Relaxed structures from a DFT study of SiCl3I adsorbed on Si-terminated C54-TiSi2(111) precovered with 8.8 Si per nm²

They can include metastable forms and reference structures, such as a clean host or a free molecule. Learned potentials proposed many of the starting structures, and made any amorphous part.

A slab (Cl3ISi61Ti24), relaxed in rev-vdW-DF2 with the first 30 atoms held:
89
Lattice="11.8869 0 0 -3.2621 11.4608 0 0 0 27.5" pbc="T T F"
Si 0.07 2.651 6
Si 6.014 2.651 6
Si 2.945 6.471 6
Si 8.889 6.471 6
Si -0.123 10.292 6
Si 5.82 10.292 6
Si 3.042 1.896 6.934
Si 8.986 1.896 6.934
Si -0.026 5.716 6.934
Si 5.917 5.716 6.934
Si 2.849 9.536 6.934
Si 8.792 9.536 6.934
Ti 5.072 0.384 7.256
Ti 11.016 0.384 7.256
Ti 2.004 4.204 7.256
Ti 7.947 4.204 7.256
Ti -1.065 8.024 7.256
Ti 4.879 8.024 7.256
Ti -0.968 3.448 8.19
Ti 4.975 3.448 8.19
Ti 1.907 7.269 8.19
Ti 7.85 7.269 8.19
Ti -1.162 11.089 8.19
Ti 4.782 11.089 8.19
Si 1.062 1.936 8.512
Si 7.005 1.936 8.512
Si 3.937 5.757 8.512
Si 9.88 5.757 8.512
Si 0.868 9.577 8.512
Si 6.812 9.577 8.512
Si 4.016 1.183 9.428
Si 9.959 1.185 9.427
Si 0.948 5.003 9.428
Si 6.89 5.004 9.427
Si -2.122 8.825 9.427
Si 3.823 8.824 9.428
Si 2.915 3.442 9.704
Si 8.857 3.443 9.701
Si -0.155 7.261 9.7
Si 5.789 7.262 9.703
Si 2.721 11.082 9.701
Si 8.664 11.083 9.702
Si -0.038 2.655 10.684
Si 5.902 2.654 10.683
Si 2.837 6.475 10.686
Si 8.777 6.474 10.684
Si -0.234 10.295 10.681
Si 5.71 10.295 10.684
Ti 2.024 1.159 10.993
Ti 7.966 1.16 10.988
Ti -1.045 4.979 10.99
Ti 4.898 4.98 10.992
Ti 1.83 8.8 10.99
Ti 7.773 8.8 10.992
Ti 4.932 0.384 11.93
Ti 10.876 0.385 11.932
Ti 1.863 4.205 11.934
Ti 7.806 4.206 11.933
Ti -1.205 8.027 11.929
Ti 4.74 8.027 11.933
Si 3.923 2.741 12.177
Si 9.868 2.743 12.165
Si 0.852 6.564 12.167
Si 6.798 6.563 12.175
Si -2.213 10.384 12.171
Si 3.73 10.384 12.174
Si 0.957 1.893 13.207
Si 6.898 1.892 13.196
Si 3.833 5.715 13.204
Si 9.773 5.717 13.199
Si 0.763 9.537 13.199
Si 6.708 9.536 13.203
Si 2.868 0.424 13.572
Si 8.809 0.425 13.569
Si -0.206 4.245 13.564
Si 5.738 4.24 13.572
Si 2.673 8.07 13.566
Si 8.617 8.064 13.571
Si 4.806 1.96 14.346
Si 10.735 1.97 14.334
Si 1.73 5.794 14.339
Si 7.677 5.783 14.344
Si -1.335 9.597 14.336
Si 4.61 9.607 14.347
I 1.968 3.264 16.954
Cl 0.255 0.009 17.245
Cl 0.31 11.438 17.49
Si 1.881 1.034 17.951
Cl 1.732 1.177 19.983

A slab (Cl3ISi61Ti24), relaxed in rev-vdW-DF2 with the first 30 atoms held:
89
Lattice="11.8869 0 0 -3.2621 11.4608 0 0 0 27.5" pbc="T T F"
Si 0.07 2.651 6
Si 6.014 2.651 6
Si 2.945 6.471 6
Si 8.889 6.471 6
Si -0.123 10.292 6
Si 5.82 10.292 6
Si 3.042 1.896 6.934
Si 8.986 1.896 6.934
Si -0.026 5.716 6.934
Si 5.917 5.716 6.934
Si 2.849 9.536 6.934
Si 8.792 9.536 6.934
Ti 5.072 0.384 7.256
Ti 11.016 0.384 7.256
Ti 2.004 4.204 7.256
Ti 7.947 4.204 7.256
Ti -1.065 8.024 7.256
Ti 4.879 8.024 7.256
Ti -0.968 3.448 8.19
Ti 4.975 3.448 8.19
Ti 1.907 7.269 8.19
Ti 7.85 7.269 8.19
Ti -1.162 11.089 8.19
Ti 4.782 11.089 8.19
Si 1.062 1.936 8.512
Si 7.005 1.936 8.512
Si 3.937 5.757 8.512
Si 9.88 5.757 8.512
Si 0.868 9.577 8.512
Si 6.812 9.577 8.512
Si 4.018 1.183 9.428
Si 9.958 1.184 9.427
Si 0.947 5.004 9.427
Si 6.892 5.003 9.428
Si -2.122 8.826 9.428
Si 3.822 8.823 9.428
Si 2.915 3.44 9.7
Si 8.857 3.442 9.703
Si -0.154 7.262 9.702
Si 5.79 7.262 9.703
Si 2.722 11.082 9.703
Si 8.662 11.084 9.699
Si -0.041 2.654 10.683
Si 5.905 2.654 10.686
Si 2.835 6.474 10.681
Si 8.778 6.475 10.686
Si -0.23 10.297 10.68
Si 5.708 10.294 10.684
Ti 2.024 1.16 10.988
Ti 7.967 1.159 10.992
Ti -1.046 4.979 10.99
Ti 4.899 4.979 10.99
Ti 1.83 8.799 10.992
Ti 7.773 8.801 10.993
Ti 4.932 0.383 11.934
Ti 10.874 0.386 11.932
Ti 1.866 4.205 11.927
Ti 7.809 4.207 11.935
Ti -1.204 8.028 11.932
Ti 4.736 8.024 11.933
Si 3.924 2.741 12.174
Si 9.867 2.742 12.174
Si 0.854 6.561 12.171
Si 6.797 6.563 12.177
Si -2.211 10.387 12.155
Si 3.73 10.382 12.177
Si 0.956 1.897 13.199
Si 6.9 1.893 13.203
Si 3.835 5.715 13.199
Si 9.781 5.719 13.203
Si 0.759 9.532 13.204
Si 6.7 9.534 13.199
Si 2.865 0.427 13.567
Si 8.809 0.422 13.57
Si -0.198 4.244 13.568
Si 5.74 4.244 13.568
Si 2.668 8.062 13.572
Si 8.615 8.067 13.57
Si 4.803 1.965 14.348
Si 10.746 1.963 14.345
Si 1.736 5.772 14.333
Si -1.354 9.615 14.32
Si 7.683 5.786 14.35
Si 4.607 9.604 14.35
Cl 1.458 10.356 16.967
I -0.529 7.246 17.201
Cl 3.129 7.538 17.534
Si 1.398 8.552 17.93
Cl 1.278 8.889 19.939

A slab (Cl3ISi61Ti24), relaxed in rev-vdW-DF2 with the first 30 atoms held:
89
Lattice="11.8869 0 0 -3.2621 11.4608 0 0 0 27.5" pbc="T T F"
Si 0.07 2.651 6
Si 6.014 2.651 6
Si 2.945 6.471 6
Si 8.889 6.471 6
Si -0.123 10.292 6
Si 5.82 10.292 6
Si 3.042 1.896 6.934
Si 8.986 1.896 6.934
Si -0.026 5.716 6.934
Si 5.917 5.716 6.934
Si 2.849 9.536 6.934
Si 8.792 9.536 6.934
Ti 5.072 0.384 7.256
Ti 11.016 0.384 7.256
Ti 2.004 4.204 7.256
Ti 7.947 4.204 7.256
Ti -1.065 8.024 7.256
Ti 4.879 8.024 7.256
Ti -0.968 3.448 8.19
Ti 4.975 3.448 8.19
Ti 1.907 7.269 8.19
Ti 7.85 7.269 8.19
Ti -1.162 11.089 8.19
Ti 4.782 11.089 8.19
Si 1.062 1.936 8.512
Si 7.005 1.936 8.512
Si 3.937 5.757 8.512
Si 9.88 5.757 8.512
Si 0.868 9.577 8.512
Si 6.812 9.577 8.512
Si 4.017 1.183 9.428
Si 9.959 1.184 9.428
Si 0.947 5.005 9.427
Si 6.89 5.003 9.428
Si -2.122 8.824 9.427
Si 3.824 8.824 9.427
Si 2.915 3.442 9.702
Si 8.858 3.442 9.703
Si -0.156 7.263 9.699
Si 5.79 7.262 9.703
Si 2.721 11.082 9.702
Si 8.664 11.082 9.702
Si -0.04 2.655 10.685
Si 5.902 2.654 10.686
Si 2.839 6.478 10.68
Si 8.778 6.474 10.685
Si -0.234 10.294 10.683
Si 5.711 10.295 10.685
Ti 2.023 1.158 10.989
Ti 7.966 1.159 10.99
Ti -1.045 4.98 10.991
Ti 4.899 4.98 10.994
Ti 1.83 8.802 10.988
Ti 7.774 8.8 10.992
Ti 4.932 0.385 11.932
Ti 10.876 0.386 11.933
Ti 1.865 4.209 11.93
Ti 7.806 4.205 11.933
Ti -1.206 8.025 11.931
Ti 4.738 8.024 11.934
Si 3.92 2.742 12.177
Si 9.866 2.742 12.175
Si 0.857 6.567 12.155
Si 6.799 6.562 12.177
Si -2.213 10.382 12.174
Si 3.731 10.382 12.174
Si 0.959 1.898 13.2
Si 6.906 1.896 13.203
Si 3.83 5.712 13.207
Si 9.775 5.712 13.201
Si 0.761 9.533 13.199
Si 6.707 9.533 13.203
Si 2.864 0.418 13.563
Si 8.809 0.422 13.569
Si -0.2 4.243 13.567
Si 5.741 4.243 13.573
Si 2.671 8.067 13.567
Si 8.617 8.062 13.571
Si 4.807 1.954 14.341
Si 10.748 1.965 14.346
Si 1.719 5.79 14.319
Si -1.335 9.602 14.346
Si 4.609 9.603 14.347
Si 7.681 5.782 14.351
I 2.268 3.097 16.927
Cl -0.988 4.822 17.308
Si 0.861 4.667 18.17
Cl 1.731 6.517 18.186
Cl 0.636 4.022 20.094

A slab (Cl3ISi61Ti24), relaxed in rev-vdW-DF2 with the first 30 atoms held:
89
Lattice="11.8869 0 0 -3.2621 11.4608 0 0 0 27.5" pbc="T T F"
Si 0.07 2.651 6
Si 6.014 2.651 6
Si 2.945 6.471 6
Si 8.889 6.471 6
Si -0.123 10.292 6
Si 5.82 10.292 6
Si 3.042 1.896 6.934
Si 8.986 1.896 6.934
Si -0.026 5.716 6.934
Si 5.917 5.716 6.934
Si 2.849 9.536 6.934
Si 8.792 9.536 6.934
Ti 5.072 0.384 7.256
Ti 11.016 0.384 7.256
Ti 2.004 4.204 7.256
Ti 7.947 4.204 7.256
Ti -1.065 8.024 7.256
Ti 4.879 8.024 7.256
Ti -0.968 3.448 8.19
Ti 4.975 3.448 8.19
Ti 1.907 7.269 8.19
Ti 7.85 7.269 8.19
Ti -1.162 11.089 8.19
Ti 4.782 11.089 8.19
Si 1.062 1.936 8.512
Si 7.005 1.936 8.512
Si 3.937 5.757 8.512
Si 9.88 5.757 8.512
Si 0.868 9.577 8.512
Si 6.812 9.577 8.512
Si 4.016 1.184 9.428
Si 9.959 1.184 9.428
Si 0.947 5.004 9.427
Si 6.891 5.003 9.428
Si -2.121 8.823 9.428
Si 3.821 8.825 9.428
Si 2.914 3.442 9.701
Si 8.858 3.442 9.702
Si -0.154 7.262 9.703
Si 5.789 7.261 9.701
Si 2.721 11.083 9.702
Si 8.665 11.082 9.703
Si -0.038 2.656 10.681
Si 5.904 2.655 10.684
Si 2.835 6.475 10.684
Si 8.779 6.474 10.685
Si -0.234 10.295 10.685
Si 5.711 10.295 10.681
Ti 2.023 1.16 10.991
Ti 7.967 1.159 10.993
Ti -1.045 4.98 10.99
Ti 4.899 4.979 10.991
Ti 1.829 8.8 10.991
Ti 7.773 8.799 10.99
Ti 4.932 0.385 11.933
Ti 10.877 0.386 11.932
Ti 1.864 4.206 11.932
Ti 7.807 4.204 11.933
Ti -1.205 8.026 11.934
Ti 4.74 8.026 11.929
Si 3.925 2.743 12.169
Si 9.869 2.744 12.167
Si 0.855 6.563 12.174
Si 6.799 6.561 12.173
Si -2.215 10.382 12.176
Si 3.73 10.382 12.167
Si 0.957 1.895 13.198
Si 6.898 1.891 13.203
Si 3.831 5.715 13.2
Si 9.774 5.714 13.203
Si 0.764 9.536 13.203
Si 6.709 9.538 13.2
Si 2.866 0.425 13.57
Si 8.81 0.424 13.57
Si -0.204 4.243 13.568
Si 5.741 4.245 13.57
Si 2.673 8.062 13.569
Si 8.614 8.065 13.568
Si 4.795 1.969 14.339
Si 10.745 1.965 14.334
Si 1.735 5.783 14.345
Si 7.676 5.786 14.347
Si -1.334 9.605 14.349
Si 4.607 9.595 14.33
Cl 8.031 2.787 16.93
Cl 3.034 11.428 17.249
I 6.699 11.149 17.506
Si 7.94 0.99 17.906
Cl 7.737 1.346 19.906

A slab (Cl3ISi61Ti24), relaxed in rev-vdW-DF2 with the first 30 atoms held:
89
Lattice="11.8869 0 0 -3.2621 11.4608 0 0 0 27.5" pbc="T T F"
Si 0.07 2.651 6
Si 6.014 2.651 6
Si 2.945 6.471 6
Si 8.889 6.471 6
Si -0.123 10.292 6
Si 5.82 10.292 6
Si 3.042 1.896 6.934
Si 8.986 1.896 6.934
Si -0.026 5.716 6.934
Si 5.917 5.716 6.934
Si 2.849 9.536 6.934
Si 8.792 9.536 6.934
Ti 5.072 0.384 7.256
Ti 11.016 0.384 7.256
Ti 2.004 4.204 7.256
Ti 7.947 4.204 7.256
Ti -1.065 8.024 7.256
Ti 4.879 8.024 7.256
Ti -0.968 3.448 8.19
Ti 4.975 3.448 8.19
Ti 1.907 7.269 8.19
Ti 7.85 7.269 8.19
Ti -1.162 11.089 8.19
Ti 4.782 11.089 8.19
Si 1.062 1.936 8.512
Si 7.005 1.936 8.512
Si 3.937 5.757 8.512
Si 9.88 5.757 8.512
Si 0.868 9.577 8.512
Si 6.812 9.577 8.512
Si 4.016 1.183 9.428
Si 9.96 1.183 9.428
Si 0.948 5.003 9.428
Si 6.89 5.005 9.428
Si -2.12 8.824 9.427
Si 3.822 8.825 9.428
Si 2.915 3.442 9.703
Si 8.858 3.441 9.703
Si -0.153 7.262 9.703
Si 5.788 7.263 9.7
Si 2.721 11.082 9.703
Si 8.665 11.082 9.701
Si -0.041 2.653 10.684
Si 5.904 2.655 10.685
Si 2.834 6.474 10.685
Si 8.782 6.477 10.68
Si -0.233 10.295 10.685
Si 5.709 10.294 10.684
Ti 2.023 1.159 10.99
Ti 7.967 1.159 10.99
Ti -1.046 4.979 10.989
Ti 4.898 4.98 10.994
Ti 1.83 8.8 10.992
Ti 7.774 8.802 10.989
Ti 4.933 0.386 11.934
Ti 10.877 0.384 11.929
Ti 1.862 4.204 11.932
Ti 7.808 4.208 11.931
Ti -1.206 8.024 11.933
Ti 4.738 8.026 11.932
Si 3.922 2.742 12.174
Si 9.865 2.741 12.178
Si 0.853 6.561 12.176
Si 6.801 6.567 12.155
Si -2.213 10.382 12.175
Si 3.731 10.383 12.175
Si 0.956 1.893 13.198
Si 6.903 1.898 13.2
Si 3.826 5.714 13.201
Si 9.774 5.712 13.201
Si 0.762 9.533 13.202
Si 6.706 9.536 13.201
Si 2.864 0.421 13.567
Si 8.814 0.426 13.567
Si -0.205 4.24 13.567
Si 5.74 4.247 13.571
Si 2.673 8.064 13.569
Si 8.615 8.065 13.569
Si 4.803 1.963 14.347
Si 10.75 1.962 14.35
Si 1.73 5.783 14.348
Si 7.663 5.789 14.317
Si -1.334 9.601 14.349
Si 4.609 9.604 14.346
I 7.821 3.029 17.012
Cl -1.324 5.496 17.145
Si 8.851 4.946 18.121
Cl 7.562 6.531 18.132
Cl 9.321 4.459 20.047
